Relaxed crystal structures

HfTa3Ge4As3Se (P4mm), relaxed in r2SCAN:
{"group": "P4mm", "cell": {"a": 3.616, "c": 15.976}, "sites": [["Ge", "2c", 0.5, 0, 0], ["Ta", "1a", 0, 0, 0.1289], ["As", "1b", 0.5, 0.5, 0.1917], ["As", "1a", 0, 0, 0.3001], ["Ta", "1b", 0.5, 0.5, 0.3629], ["Ge", "2c", 0.5, 0, 0.4928], ["Hf", "1a", 0, 0, 0.6289], ["Se", "1b", 0.5, 0.5, 0.6923], ["As", "1a", 0, 0, 0.8107], ["Ta", "1b", 0.5, 0.5, 0.8709]]}

HfTa3Ge4As4 (P4mm), relaxed in r2SCAN:
{"group": "P4mm", "cell": {"a": 3.602, "c": 15.991}, "sites": [["Ge", "2c", 0.5, 0, 0], ["Ta", "1a", 0, 0, 0.1297], ["As", "1b", 0.5, 0.5, 0.1921], ["As", "1a", 0, 0, 0.3016], ["Ta", "1b", 0.5, 0.5, 0.364], ["Ge", "2c", 0.5, 0, 0.4949], ["Hf", "1a", 0, 0, 0.6332], ["As", "1b", 0.5, 0.5, 0.696], ["As", "1a", 0, 0, 0.8096], ["Ta", "1b", 0.5, 0.5, 0.8713]]}

Ta4Ge4As3Se (P4mm), relaxed in r2SCAN:
{"group": "P4mm", "cell": {"a": 3.603, "c": 15.784}, "sites": [["Ge", "2c", 0.5, 0, 0], ["Ta", "1a", 0, 0, 0.1302], ["As", "1b", 0.5, 0.5, 0.1938], ["As", "1a", 0, 0, 0.304], ["Ta", "1b", 0.5, 0.5, 0.3679], ["Ge", "2c", 0.5, 0, 0.4978], ["Ta", "1a", 0, 0, 0.6275], ["Se", "1b", 0.5, 0.5, 0.6904], ["As", "1a", 0, 0, 0.8073], ["Ta", "1b", 0.5, 0.5, 0.8694]]}

Ta4Ge3As5 (P-42m), relaxed in PBEsol:
{"group": "P-42m", "cell": {"a": 5.077, "c": 7.807}, "sites": [["As", "1a", 0, 0, 0], ["Ge", "1d", 0.5, 0.5, 0], ["Ge", "2e", 0.5, 0, 0], ["Ta", "4n", 0.2494, 0.2494, 0.2615], ["As", "4n", 0.2505, 0.2505, 0.6109]]}

WGeSi (P4/nmm), relaxed in PBEsol:
{"group": "P4/nmm", "origin": 2, "cell": {"a": 3.413, "c": 7.645}, "sites": [["W", "2c", 0.25, 0.25, 0.247], ["Ge", "2c", 0.25, 0.25, 0.6041], ["Si", "2a", 0.75, 0.25, 0]]}

HfTa7Ge8As7Se (P4mm), relaxed in r2SCAN:
{"group": "P4mm", "cell": {"a": 3.601, "c": 31.762}, "sites": [["Ge", "2c", 0.5, 0, 0], ["Ta", "1a", 0, 0, 0.0651], ["As", "1b", 0.5, 0.5, 0.0968], ["As", "1a", 0, 0, 0.1512], ["Ta", "1b", 0.5, 0.5, 0.1829], ["Ge", "2c", 0.5, 0, 0.2483], ["Hf", "1a", 0, 0, 0.3168], ["Se", "1b", 0.5, 0.5, 0.3489], ["As", "1a", 0, 0, 0.4086], ["Ta", "1b", 0.5, 0.5, 0.4391], ["Ge", "2c", 0.5, 0, 0.5041], ["Ta", "1a", 0, 0, 0.569], ["As", "1b", 0.5, 0.5, 0.6007], ["As", "1a", 0, 0, 0.6552], ["Ta", "1b", 0.5, 0.5, 0.687], ["Ge", "2c", 0.5, 0, 0.752], ["Ta", "1a", 0, 0, 0.817], ["As", "1b", 0.5, 0.5, 0.8488], ["As", "1a", 0, 0, 0.9033], ["Ta", "1b", 0.5, 0.5, 0.935]]}

HfTa7Ge8As7Se (Pm), relaxed in r2SCAN:
{"group": "Pm", "cell": {"a": 14.422, "b": 3.604, "c": 7.928, "beta": 89.98}, "sites": [["Hf", "1a", -0.0024, 0, 0.2648], ["Ta", "1a", 0.254, 0, 0.2616], ["Ta", "1a", 0.5002, 0, 0.2622], ["Ta", "1a", 0.7479, 0, 0.2625], ["Se", "1b", 0.1286, 0.5, 0.3865], ["As", "1b", 0.3766, 0.5, 0.3906], ["As", "1b", 0.6235, 0.5, 0.3908], ["As", "1b", 0.8694, 0.5, 0.3894], ["As", "1a", -0.0019, 0, 0.6172], ["As", "1a", 0.2539, 0, 0.6128], ["As", "1a", 0.5003, 0, 0.6106], ["As", "1a", 0.7475, 0, 0.6099], ["Ta", "1b", 0.1264, 0.5, 0.7366], ["Ta", "1b", 0.3762, 0.5, 0.7391], ["Ta", "1b", 0.6238, 0.5, 0.7385], ["Ta", "1b", 0.8722, 0.5, 0.7369], ["Ge", "1a", 0.1252, 0, 0.9975], ["Ge", "1a", 0.3757, 0, 0.0003], ["Ge", "1a", 0.6249, 0, -0.0001], ["Ge", "1a", 0.8737, 0, 0.9975], ["Ge", "1b", -0.0008, 0.5, 0.9947], ["Ge", "1b", 0.2503, 0.5, -0.0006], ["Ge", "1b", 0.5003, 0.5, 0.001], ["Ge", "1b", 0.7493, 0.5, 0.0002]]}
